Relaxed structures from a DFT study of the reaction N (adatom) + Si (top layer) → N (top layer) + Si (adatom) (incorporation of an adatom) on clean Si(001)-2×1, strained by +1.5% in its plane

They can include metastable forms and reference structures, such as a clean host or a free molecule. Learned potentials proposed many of the starting structures, and made any amorphous part.

A slab (H32NSi112, net moment 1 μB), relaxed in r2SCAN+rVV10 with the first 64 atoms held:
145
Lattice="15.6054 0 0 0 15.6054 0 0 0 22.5" pbc="T T F"
H 1.951 0.807 6
H 5.852 0.807 6
H 9.753 0.807 6
H 13.655 0.807 6
H 1.951 3.094 6
H 5.852 3.094 6
H 9.753 3.094 6
H 13.655 3.094 6
H 1.951 4.708 6
H 5.852 4.708 6
H 9.753 4.708 6
H 13.655 4.708 6
H 1.951 6.996 6
H 5.852 6.996 6
H 9.753 6.996 6
H 13.655 6.996 6
H 1.951 8.61 6
H 5.852 8.61 6
H 9.753 8.61 6
H 13.655 8.61 6
H 1.951 10.897 6
H 5.852 10.897 6
H 9.753 10.897 6
H 13.655 10.897 6
H 1.951 12.511 6
H 5.852 12.511 6
H 9.753 12.511 6
H 13.655 12.511 6
H 1.951 14.798 6
H 5.852 14.798 6
H 9.753 14.798 6
H 13.655 14.798 6
Si 1.951 1.951 6.955
Si 5.852 1.951 6.955
Si 9.753 1.951 6.955
Si 13.655 1.951 6.955
Si 1.951 5.852 6.955
Si 5.852 5.852 6.955
Si 9.753 5.852 6.955
Si 13.655 5.852 6.955
Si 1.951 9.753 6.955
Si 5.852 9.753 6.955
Si 9.753 9.753 6.955
Si 13.655 9.753 6.955
Si 1.951 13.655 6.955
Si 5.852 13.655 6.955
Si 9.753 13.655 6.955
Si 13.655 13.655 6.955
Si 0 1.951 8.3
Si 3.901 1.951 8.3
Si 7.803 1.951 8.3
Si 11.704 1.951 8.3
Si 0 5.852 8.3
Si 3.901 5.852 8.3
Si 7.803 5.852 8.3
Si 11.704 5.852 8.3
Si 0 9.753 8.3
Si 3.901 9.753 8.3
Si 7.803 9.753 8.3
Si 11.704 9.753 8.3
Si 0 13.655 8.3
Si 3.901 13.655 8.3
Si 7.803 13.655 8.3
Si 11.704 13.655 8.3
Si 15.546 0 9.643
Si 3.961 3.906 9.643
Si 7.757 3.893 9.62
Si 11.751 3.892 9.638
Si 15.585 3.896 9.644
Si 3.893 7.808 9.619
Si 7.739 7.808 9.614
Si 11.752 7.809 9.602
Si 15.562 7.814 9.616
Si 3.94 0.006 9.663
Si 7.777 0.007 9.671
Si 11.71 0.005 9.666
Si 3.967 11.693 9.651
Si 7.791 11.696 9.653
Si 11.753 11.703 9.656
Si 15.564 11.692 9.671
Si 9.74 3.846 10.837
Si 9.754 7.829 10.788
Si 1.926 0 10.881
Si 1.979 3.902 10.881
Si 1.915 7.807 10.88
Si 1.977 11.698 10.884
Si 9.778 11.712 10.914
Si 9.74 0.021 10.976
Si 5.795 7.816 11.024
Si 13.659 7.832 11.034
Si 5.866 0.021 11.129
Si 5.879 3.926 11.095
Si 13.67 3.891 11.083
Si 5.895 11.674 11.111
Si 13.629 15.597 11.099
Si 13.638 11.669 11.153
Si 9.725 5.841 11.969
Si 1.955 1.951 12.189
Si 1.948 5.855 12.184
Si 9.8 9.73 12.151
Si 1.944 9.75 12.198
Si 1.949 13.652 12.187
Si 9.751 2.002 12.285
Si 9.761 13.641 12.252
Si 5.838 5.923 12.443
Si 13.692 5.898 12.382
Si 13.656 1.946 12.504
Si 5.874 2.007 12.536
Si 5.871 9.681 12.5
Si 5.848 13.637 12.49
Si 13.643 13.649 12.516
Si 13.59 9.674 12.565
Si 11.56 5.912 13.404
Si 7.979 6.158 13.483
Si 8.01 9.35 13.621
Si 0.123 1.843 13.717
Si 3.784 2.075 13.726
Si 3.786 5.77 13.705
Si 0.105 5.964 13.7
Si 0.1 9.627 13.732
Si 3.79 9.838 13.721
Si 3.78 13.549 13.713
Si 7.896 13.559 13.733
Si 0.12 13.749 13.716
Si 11.598 1.947 13.774
Si 7.931 2.168 13.841
Si 11.458 9.575 13.84
Si 11.58 13.623 13.765
N 8.544 7.73 14.176
Si 2.919 0.008 14.441
Si 0.985 3.91 14.427
Si 0.987 11.685 14.441
Si 8.778 0.044 14.487
Si 2.886 7.803 14.45
Si 8.746 11.455 14.52
Si 11.04 4.074 14.676
Si 10.28 7.512 14.71
Si 8.588 4.323 14.843
Si 10.969 11.621 14.905
Si 10.994 15.593 14.954
Si 3.214 3.926 15.126
Si 0.66 7.787 15.15
Si 3.22 11.696 15.12
Si 0.692 15.599 15.123
Si 10.066 5.467 16.33

A slab (H32NSi112, net moment 1 μB), relaxed in r2SCAN+rVV10 with the first 64 atoms held:
145
Lattice="15.6054 0 0 0 15.6054 0 0 0 22.5" pbc="T T F"
H 1.951 0.807 6
H 5.852 0.807 6
H 9.753 0.807 6
H 13.655 0.807 6
H 1.951 3.094 6
H 5.852 3.094 6
H 9.753 3.094 6
H 13.655 3.094 6
H 1.951 4.708 6
H 5.852 4.708 6
H 9.753 4.708 6
H 13.655 4.708 6
H 1.951 6.996 6
H 5.852 6.996 6
H 9.753 6.996 6
H 13.655 6.996 6
H 1.951 8.61 6
H 5.852 8.61 6
H 9.753 8.61 6
H 13.655 8.61 6
H 1.951 10.897 6
H 5.852 10.897 6
H 9.753 10.897 6
H 13.655 10.897 6
H 1.951 12.511 6
H 5.852 12.511 6
H 9.753 12.511 6
H 13.655 12.511 6
H 1.951 14.798 6
H 5.852 14.798 6
H 9.753 14.798 6
H 13.655 14.798 6
Si 1.951 1.951 6.955
Si 5.852 1.951 6.955
Si 9.753 1.951 6.955
Si 13.655 1.951 6.955
Si 1.951 5.852 6.955
Si 5.852 5.852 6.955
Si 9.753 5.852 6.955
Si 13.655 5.852 6.955
Si 1.951 9.753 6.955
Si 5.852 9.753 6.955
Si 9.753 9.753 6.955
Si 13.655 9.753 6.955
Si 1.951 13.655 6.955
Si 5.852 13.655 6.955
Si 9.753 13.655 6.955
Si 13.655 13.655 6.955
Si 0 1.951 8.3
Si 3.901 1.951 8.3
Si 7.803 1.951 8.3
Si 11.704 1.951 8.3
Si 0 5.852 8.3
Si 3.901 5.852 8.3
Si 7.803 5.852 8.3
Si 11.704 5.852 8.3
Si 0 9.753 8.3
Si 3.901 9.753 8.3
Si 7.803 9.753 8.3
Si 11.704 9.753 8.3
Si 0 13.655 8.3
Si 3.901 13.655 8.3
Si 7.803 13.655 8.3
Si 11.704 13.655 8.3
Si 11.739 0.002 9.649
Si 7.74 3.904 9.647
Si 11.726 3.897 9.643
Si 3.923 7.804 9.621
Si 7.788 7.793 9.602
Si 11.773 7.799 9.6
Si 15.585 7.8 9.64
Si 7.762 11.715 9.62
Si 11.722 11.71 9.635
Si 15.555 11.703 9.648
Si 3.934 3.915 9.668
Si 15.567 3.912 9.666
Si 3.935 11.695 9.655
Si 3.953 15.6 9.657
Si 7.771 15.602 9.657
Si 15.592 15.599 9.663
Si 9.793 7.8 10.803
Si 9.758 0.001 10.909
Si 1.948 3.927 10.934
Si 9.727 3.864 10.875
Si 1.957 7.803 10.903
Si 1.933 11.701 10.899
Si 9.73 11.744 10.871
Si 1.982 15.579 10.929
Si 5.86 7.777 10.991
Si 13.658 0.008 11.089
Si 5.847 3.935 11.138
Si 13.626 3.905 11.101
Si 13.661 7.792 11.056
Si 5.881 11.705 11.075
Si 13.618 11.707 11.082
Si 5.866 15.593 11.122
Si 9.753 5.848 12.081
Si 9.746 9.757 12.072
Si 1.961 1.949 12.207
Si 9.731 1.947 12.224
Si 1.89 9.753 12.193
Si 9.727 13.658 12.222
Si 1.956 5.891 12.261
Si 1.99 13.615 12.25
Si 5.959 9.684 12.357
Si 13.583 9.728 12.44
Si 5.85 1.961 12.509
Si 13.636 1.953 12.504
Si 5.88 5.949 12.518
Si 13.633 5.876 12.485
Si 5.838 13.62 12.529
Si 13.605 13.66 12.481
Si 3.887 9.746 13.463
Si 8.033 6.144 13.622
Si 8.026 9.471 13.612
Si 11.504 9.695 13.649
Si 3.783 1.858 13.734
Si 11.564 1.857 13.744
Si 0.115 2.04 13.712
Si 0.092 5.805 13.722
Si 11.52 5.917 13.658
Si 0.019 9.745 13.66
Si 0.069 13.619 13.688
Si 11.553 13.752 13.746
Si 7.9 2.115 13.752
Si 3.817 6.017 13.803
Si 7.898 13.478 13.75
Si 3.781 13.611 13.813
N 8.602 7.808 14.148
Si 10.66 3.907 14.429
Si 10.641 11.702 14.422
Si 1.019 0.006 14.451
Si 2.917 3.933 14.463
Si 8.754 15.599 14.481
Si 10.352 7.808 14.584
Si 0.678 7.813 14.785
Si 0.739 11.664 14.793
Si 3.039 8 14.93
Si 3.112 11.551 14.892
Si 0.69 3.918 15.041
Si 8.456 4.128 14.982
Si 8.437 11.47 14.989
Si 10.981 0.003 15.121
Si 3.23 15.572 15.09
Si 4.346 9.755 15.836

A slab (H32NSi112, net moment 1 μB), relaxed in r2SCAN+rVV10 with the first 64 atoms held:
145
Lattice="15.6054 0 0 0 15.6054 0 0 0 22.5" pbc="T T F"
H 1.951 0.807 6
H 5.852 0.807 6
H 9.753 0.807 6
H 13.655 0.807 6
H 1.951 3.094 6
H 5.852 3.094 6
H 9.753 3.094 6
H 13.655 3.094 6
H 1.951 4.708 6
H 5.852 4.708 6
H 9.753 4.708 6
H 13.655 4.708 6
H 1.951 6.996 6
H 5.852 6.996 6
H 9.753 6.996 6
H 13.655 6.996 6
H 1.951 8.61 6
H 5.852 8.61 6
H 9.753 8.61 6
H 13.655 8.61 6
H 1.951 10.897 6
H 5.852 10.897 6
H 9.753 10.897 6
H 13.655 10.897 6
H 1.951 12.511 6
H 5.852 12.511 6
H 9.753 12.511 6
H 13.655 12.511 6
H 1.951 14.798 6
H 5.852 14.798 6
H 9.753 14.798 6
H 13.655 14.798 6
Si 1.951 1.951 6.955
Si 5.852 1.951 6.955
Si 9.753 1.951 6.955
Si 13.655 1.951 6.955
Si 1.951 5.852 6.955
Si 5.852 5.852 6.955
Si 9.753 5.852 6.955
Si 13.655 5.852 6.955
Si 1.951 9.753 6.955
Si 5.852 9.753 6.955
Si 9.753 9.753 6.955
Si 13.655 9.753 6.955
Si 1.951 13.655 6.955
Si 5.852 13.655 6.955
Si 9.753 13.655 6.955
Si 13.655 13.655 6.955
Si 0 1.951 8.3
Si 3.901 1.951 8.3
Si 7.803 1.951 8.3
Si 11.704 1.951 8.3
Si 0 5.852 8.3
Si 3.901 5.852 8.3
Si 7.803 5.852 8.3
Si 11.704 5.852 8.3
Si 0 9.753 8.3
Si 3.901 9.753 8.3
Si 7.803 9.753 8.3
Si 11.704 9.753 8.3
Si 0 13.655 8.3
Si 3.901 13.655 8.3
Si 7.803 13.655 8.3
Si 11.704 13.655 8.3
Si 7.759 0.002 9.644
Si 7.774 3.9 9.637
Si 11.773 3.901 9.643
Si 3.909 7.8 9.629
Si 7.752 7.799 9.613
Si 11.728 7.793 9.601
Si 15.563 7.804 9.642
Si 7.777 11.708 9.629
Si 11.748 11.718 9.616
Si 15.584 11.7 9.646
Si 3.951 3.919 9.674
Si 15.585 3.91 9.661
Si 3.963 11.695 9.656
Si 3.913 15.599 9.663
Si 11.723 15.602 9.664
Si 15.552 15.6 9.653
Si 9.745 7.801 10.822
Si 9.769 11.761 10.85
Si 9.725 0.002 10.918
Si 9.774 3.847 10.853
Si 1.96 3.927 10.935
Si 1.938 7.802 10.904
Si 1.975 11.7 10.898
Si 1.916 15.577 10.928
Si 5.831 7.792 11.032
Si 13.615 7.778 11.038
Si 5.847 0.008 11.089
Si 5.897 3.925 11.121
Si 13.677 3.916 11.123
Si 5.905 11.686 11.103
Si 13.642 11.728 11.055
Si 13.641 15.594 11.115
Si 9.782 5.816 12.071
Si 9.79 9.79 12.064
Si 1.936 1.947 12.206
Si 9.744 1.951 12.222
Si 2.022 9.752 12.193
Si 9.747 13.657 12.218
Si 1.951 5.89 12.263
Si 1.908 13.613 12.251
Si 13.556 9.736 12.355
Si 5.865 1.961 12.5
Si 13.649 1.951 12.506
Si 5.9 5.92 12.503
Si 13.629 5.898 12.523
Si 5.949 9.682 12.46
Si 13.661 13.632 12.524
Si 5.895 13.651 12.476
Si 0.022 9.759 13.461
Si 8.053 6.172 13.622
Si 8.068 9.433 13.615
Si 0.113 1.854 13.735
Si 7.923 1.939 13.742
Si 3.784 2.039 13.706
Si 11.579 2.055 13.727
Si 3.818 5.817 13.725
Si 11.506 5.766 13.688
Si 3.891 9.733 13.666
Si 11.524 9.835 13.67
Si 11.581 13.543 13.723
Si 3.829 13.616 13.684
Si 7.933 13.669 13.741
Si 0.086 6.002 13.805
Si 0.114 13.61 13.813
N 8.711 7.804 14.17
Si 10.501 7.804 14.289
Si 2.883 0.004 14.449
Si 10.709 15.601 14.43
Si 0.991 3.924 14.467
Si 8.798 4.055 14.48
Si 8.811 11.549 14.469
Si 3.207 7.813 14.794
Si 3.167 11.66 14.79
Si 0.845 7.997 14.928
Si 0.791 11.553 14.897
Si 3.22 3.919 15.033
Si 8.493 0.001 15.078
Si 11.025 3.928 15.12
Si 11.039 11.666 15.107
Si 0.673 15.569 15.088
Si 15.151 9.757 15.832

A slab (H32NSi112, net moment 1 μB), relaxed in r2SCAN+rVV10 with the first 64 atoms held:
145
Lattice="15.6054 0 0 0 15.6054 0 0 0 22.5" pbc="T T F"
H 1.951 0.807 6
H 5.852 0.807 6
H 9.753 0.807 6
H 13.655 0.807 6
H 1.951 3.094 6
H 5.852 3.094 6
H 9.753 3.094 6
H 13.655 3.094 6
H 1.951 4.708 6
H 5.852 4.708 6
H 9.753 4.708 6
H 13.655 4.708 6
H 1.951 6.996 6
H 5.852 6.996 6
H 9.753 6.996 6
H 13.655 6.996 6
H 1.951 8.61 6
H 5.852 8.61 6
H 9.753 8.61 6
H 13.655 8.61 6
H 1.951 10.897 6
H 5.852 10.897 6
H 9.753 10.897 6
H 13.655 10.897 6
H 1.951 12.511 6
H 5.852 12.511 6
H 9.753 12.511 6
H 13.655 12.511 6
H 1.951 14.798 6
H 5.852 14.798 6
H 9.753 14.798 6
H 13.655 14.798 6
Si 1.951 1.951 6.955
Si 5.852 1.951 6.955
Si 9.753 1.951 6.955
Si 13.655 1.951 6.955
Si 1.951 5.852 6.955
Si 5.852 5.852 6.955
Si 9.753 5.852 6.955
Si 13.655 5.852 6.955
Si 1.951 9.753 6.955
Si 5.852 9.753 6.955
Si 9.753 9.753 6.955
Si 13.655 9.753 6.955
Si 1.951 13.655 6.955
Si 5.852 13.655 6.955
Si 9.753 13.655 6.955
Si 13.655 13.655 6.955
Si 0 1.951 8.3
Si 3.901 1.951 8.3
Si 7.803 1.951 8.3
Si 11.704 1.951 8.3
Si 0 5.852 8.3
Si 3.901 5.852 8.3
Si 7.803 5.852 8.3
Si 11.704 5.852 8.3
Si 0 9.753 8.3
Si 3.901 9.753 8.3
Si 7.803 9.753 8.3
Si 11.704 9.753 8.3
Si 0 13.655 8.3
Si 3.901 13.655 8.3
Si 7.803 13.655 8.3
Si 11.704 13.655 8.3
Si 3.96 0.004 9.639
Si 15.552 3.897 9.632
Si 3.941 7.801 9.614
Si 7.783 7.804 9.63
Si 11.782 7.804 9.617
Si 15.596 7.8 9.634
Si 11.717 11.706 9.646
Si 15.546 11.706 9.636
Si 15.577 0 9.65
Si 3.929 3.906 9.653
Si 7.758 3.908 9.655
Si 11.712 3.901 9.65
Si 3.926 11.701 9.651
Si 7.758 11.698 9.653
Si 7.786 15.603 9.652
Si 11.744 15.603 9.656
Si 9.799 7.805 10.834
Si 1.977 0.002 10.877
Si 1.922 3.901 10.879
Si 9.731 3.92 10.927
Si 1.98 7.8 10.877
Si 1.919 11.705 10.879
Si 9.737 11.694 10.914
Si 9.766 15.599 10.925
Si 5.84 7.793 11.034
Si 5.875 0.016 11.092
Si 5.844 3.922 11.107
Si 13.636 3.88 11.066
Si 13.693 7.783 11.063
Si 5.841 11.7 11.103
Si 13.629 11.709 11.077
Si 13.664 15.601 11.103
Si 1.946 1.951 12.187
Si 9.733 1.959 12.228
Si 1.955 5.851 12.187
Si 9.783 5.912 12.186
Si 9.77 9.721 12.177
Si 1.937 9.753 12.181
Si 9.735 13.632 12.245
Si 1.94 13.657 12.184
Si 13.676 5.824 12.444
Si 13.671 9.738 12.434
Si 5.853 1.971 12.501
Si 13.64 1.952 12.498
Si 5.86 5.9 12.486
Si 5.795 9.703 12.452
Si 13.638 13.645 12.502
Si 5.831 13.668 12.482
Si 7.893 9.469 13.589
Si 3.779 1.856 13.713
Si 11.57 1.865 13.743
Si 0.111 2.054 13.715
Si 0.113 5.74 13.703
Si 11.637 5.929 13.692
Si 3.787 5.969 13.716
Si 7.963 6.111 13.65
Si 3.757 9.632 13.717
Si 11.637 9.6 13.713
Si 0.103 9.845 13.702
Si 0.109 13.549 13.714
Si 7.867 13.6 13.74
Si 3.769 13.762 13.712
Si 7.899 2.155 13.765
Si 11.577 13.729 13.766
N 8.223 7.797 14.306
Si 0.989 0 14.441
Si 2.906 3.913 14.437
Si 10.696 3.927 14.437
Si 0.978 7.792 14.437
Si 10.775 11.63 14.439
Si 2.898 11.699 14.431
Si 8.765 0.063 14.465
Si 8.518 11.481 14.769
Si 8.485 4.139 15.012
Si 9.691 8.396 15.013
Si 3.218 0.005 15.127
Si 10.993 0.006 15.12
Si 0.677 3.903 15.126
Si 3.204 7.798 15.146
Si 0.669 11.694 15.115
Si 11.859 7.709 15.287

A slab (H32NSi112, net moment 1 μB), relaxed in r2SCAN+rVV10 with the first 64 atoms held:
145
Lattice="15.6054 0 0 0 15.6054 0 0 0 22.5" pbc="T T F"
H 1.951 0.807 6
H 5.852 0.807 6
H 9.753 0.807 6
H 13.655 0.807 6
H 1.951 3.094 6
H 5.852 3.094 6
H 9.753 3.094 6
H 13.655 3.094 6
H 1.951 4.708 6
H 5.852 4.708 6
H 9.753 4.708 6
H 13.655 4.708 6
H 1.951 6.996 6
H 5.852 6.996 6
H 9.753 6.996 6
H 13.655 6.996 6
H 1.951 8.61 6
H 5.852 8.61 6
H 9.753 8.61 6
H 13.655 8.61 6
H 1.951 10.897 6
H 5.852 10.897 6
H 9.753 10.897 6
H 13.655 10.897 6
H 1.951 12.511 6
H 5.852 12.511 6
H 9.753 12.511 6
H 13.655 12.511 6
H 1.951 14.798 6
H 5.852 14.798 6
H 9.753 14.798 6
H 13.655 14.798 6
Si 1.951 1.951 6.955
Si 5.852 1.951 6.955
Si 9.753 1.951 6.955
Si 13.655 1.951 6.955
Si 1.951 5.852 6.955
Si 5.852 5.852 6.955
Si 9.753 5.852 6.955
Si 13.655 5.852 6.955
Si 1.951 9.753 6.955
Si 5.852 9.753 6.955
Si 9.753 9.753 6.955
Si 13.655 9.753 6.955
Si 1.951 13.655 6.955
Si 5.852 13.655 6.955
Si 9.753 13.655 6.955
Si 13.655 13.655 6.955
Si 0 1.951 8.3
Si 3.901 1.951 8.3
Si 7.803 1.951 8.3
Si 11.704 1.951 8.3
Si 0 5.852 8.3
Si 3.901 5.852 8.3
Si 7.803 5.852 8.3
Si 11.704 5.852 8.3
Si 0 9.753 8.3
Si 3.901 9.753 8.3
Si 7.803 9.753 8.3
Si 11.704 9.753 8.3
Si 0 13.655 8.3
Si 3.901 13.655 8.3
Si 7.803 13.655 8.3
Si 11.704 13.655 8.3
Si 3.956 0.003 9.635
Si 7.777 0.002 9.644
Si 15.595 0.011 9.63
Si 3.938 7.801 9.615
Si 7.787 7.809 9.635
Si 11.773 7.809 9.623
Si 7.747 11.702 9.642
Si 11.73 11.705 9.633
Si 15.564 11.689 9.623
Si 11.732 0 9.653
Si 3.936 3.912 9.662
Si 7.764 3.894 9.662
Si 11.722 3.895 9.653
Si 15.537 3.902 9.651
Si 15.578 7.807 9.655
Si 3.933 11.691 9.655
Si 1.978 0.003 10.878
Si 9.747 3.849 10.928
Si 1.922 3.906 10.882
Si 1.977 7.802 10.882
Si 9.8 7.832 10.851
Si 1.926 11.697 10.879
Si 9.736 11.74 10.87
Si 9.744 15.603 10.922
Si 13.683 0.027 11.049
Si 5.842 7.795 11.033
Si 13.652 11.666 11.048
Si 5.865 0.006 11.08
Si 5.858 3.931 11.129
Si 13.613 3.902 11.117
Si 13.661 7.817 11.104
Si 5.848 11.667 11.113
Si 9.778 5.856 12.107
Si 9.79 9.804 12.138
Si 1.941 1.953 12.186
Si 1.952 5.854 12.194
Si 1.947 9.751 12.194
Si 9.669 13.649 12.206
Si 1.933 13.653 12.179
Si 9.735 1.913 12.288
Si 13.717 13.646 12.343
Si 13.634 1.936 12.518
Si 5.837 1.957 12.493
Si 5.887 5.932 12.512
Si 13.634 5.877 12.505
Si 5.864 9.666 12.493
Si 13.613 9.755 12.528
Si 5.804 13.646 12.456
Si 11.658 13.639 13.472
Si 8.048 6.155 13.636
Si 8.007 9.425 13.611
Si 3.77 1.845 13.713
Si 0.11 2.056 13.716
Si 0.109 5.758 13.719
Si 11.528 5.933 13.701
Si 3.793 5.971 13.724
Si 3.786 9.628 13.726
Si 0.103 9.857 13.718
Si 0.093 13.549 13.698
Si 7.831 13.554 13.693
Si 3.758 13.752 13.699
Si 11.584 1.814 13.823
Si 7.873 2.046 13.756
Si 11.506 9.826 13.776
N 8.625 7.811 14.197
Si 2.912 3.91 14.437
Si 2.899 11.69 14.428
Si 0.977 15.6 14.43
Si 10.69 3.898 14.485
Si 0.984 7.808 14.454
Si 10.384 7.847 14.645
Si 8.469 11.505 14.771
Si 8.465 15.573 14.793
Si 8.476 4.096 14.891
Si 10.807 11.834 14.886
Si 10.821 15.403 14.923
Si 0.68 3.907 15.125
Si 0.666 11.709 15.119
Si 3.206 15.596 15.122
Si 3.209 7.8 15.15
Si 12.078 13.599 15.84

A slab (H32NSi112, net moment 1 μB), relaxed in r2SCAN+rVV10 with the first 64 atoms held:
145
Lattice="15.6054 0 0 0 15.6054 0 0 0 22.5" pbc="T T F"
H 1.951 0.807 6
H 5.852 0.807 6
H 9.753 0.807 6
H 13.655 0.807 6
H 1.951 3.094 6
H 5.852 3.094 6
H 9.753 3.094 6
H 13.655 3.094 6
H 1.951 4.708 6
H 5.852 4.708 6
H 9.753 4.708 6
H 13.655 4.708 6
H 1.951 6.996 6
H 5.852 6.996 6
H 9.753 6.996 6
H 13.655 6.996 6
H 1.951 8.61 6
H 5.852 8.61 6
H 9.753 8.61 6
H 13.655 8.61 6
H 1.951 10.897 6
H 5.852 10.897 6
H 9.753 10.897 6
H 13.655 10.897 6
H 1.951 12.511 6
H 5.852 12.511 6
H 9.753 12.511 6
H 13.655 12.511 6
H 1.951 14.798 6
H 5.852 14.798 6
H 9.753 14.798 6
H 13.655 14.798 6
Si 1.951 1.951 6.955
Si 5.852 1.951 6.955
Si 9.753 1.951 6.955
Si 13.655 1.951 6.955
Si 1.951 5.852 6.955
Si 5.852 5.852 6.955
Si 9.753 5.852 6.955
Si 13.655 5.852 6.955
Si 1.951 9.753 6.955
Si 5.852 9.753 6.955
Si 9.753 9.753 6.955
Si 13.655 9.753 6.955
Si 1.951 13.655 6.955
Si 5.852 13.655 6.955
Si 9.753 13.655 6.955
Si 13.655 13.655 6.955
Si 0 1.951 8.3
Si 3.901 1.951 8.3
Si 7.803 1.951 8.3
Si 11.704 1.951 8.3
Si 0 5.852 8.3
Si 3.901 5.852 8.3
Si 7.803 5.852 8.3
Si 11.704 5.852 8.3
Si 0 9.753 8.3
Si 3.901 9.753 8.3
Si 7.803 9.753 8.3
Si 11.704 9.753 8.3
Si 0 13.655 8.3
Si 3.901 13.655 8.3
Si 7.803 13.655 8.3
Si 11.704 13.655 8.3
Si 3.925 -0.001 9.646
Si 7.772 3.898 9.634
Si 11.763 3.9 9.638
Si 3.904 7.801 9.631
Si 7.745 7.804 9.622
Si 11.752 7.805 9.608
Si 15.548 7.802 9.636
Si 7.78 11.704 9.642
Si 11.755 11.705 9.647
Si 15.549 15.603 9.632
Si 7.757 0.004 9.657
Si 11.703 0.003 9.66
Si 3.972 3.91 9.651
Si 15.585 3.907 9.652
Si 3.972 11.694 9.652
Si 15.579 11.699 9.657
Si 9.76 7.817 10.801
Si 9.721 0.025 10.948
Si 1.985 3.905 10.883
Si 9.767 3.869 10.852
Si 1.915 7.801 10.882
Si 1.983 11.699 10.884
Si 9.768 11.745 10.883
Si 1.921 15.604 10.876
Si 5.894 3.919 11.116
Si 13.668 3.912 11.102
Si 5.813 7.795 11.052
Si 13.632 7.8 11.079
Si 5.896 11.675 11.118
Si 13.66 11.688 11.116
Si 5.835 15.601 11.096
Si 13.634 15.597 11.07
Si 9.765 5.848 12.042
Si 9.772 9.767 12.096
Si 1.953 1.949 12.183
Si 9.727 1.995 12.248
Si 1.95 5.854 12.196
Si 1.951 9.748 12.193
Si 1.946 13.654 12.186
Si 9.718 13.661 12.235
Si 13.679 1.937 12.462
Si 5.851 1.954 12.493
Si 5.886 5.908 12.509
Si 13.623 5.877 12.504
Si 5.876 9.678 12.504
Si 13.63 9.714 12.513
Si 5.849 13.64 12.493
Si 13.656 13.659 12.488
Si 11.469 5.881 13.643
Si 8.061 6.164 13.594
Si 8.025 9.404 13.614
Si 0.124 1.842 13.71
Si 7.898 2.021 13.745
Si 11.63 2.02 13.699
Si 3.783 2.054 13.71
Si 3.796 5.761 13.723
Si 0.103 5.96 13.724
Si 0.11 9.635 13.724
Si 11.509 9.726 13.698
Si 3.792 9.833 13.72
Si 3.779 13.547 13.711
Si 11.585 13.618 13.713
Si 7.893 13.671 13.746
Si 0.117 13.757 13.717
N 8.623 7.788 14.2
Si 0.991 3.904 14.435
Si 0.99 11.694 14.436
Si 2.904 15.603 14.439
Si 10.664 0.032 14.479
Si 2.89 7.796 14.458
Si 10.398 7.796 14.614
Si 8.638 11.54 14.578
Si 10.903 11.671 14.846
Si 11.014 3.95 14.909
Si 8.473 4.104 14.855
Si 8.443 0.038 15.043
Si 3.223 3.903 15.122
Si 3.221 11.695 15.118
Si 0.676 15.604 15.134
Si 0.663 7.797 15.152
Si 9.654 3.086 16.551
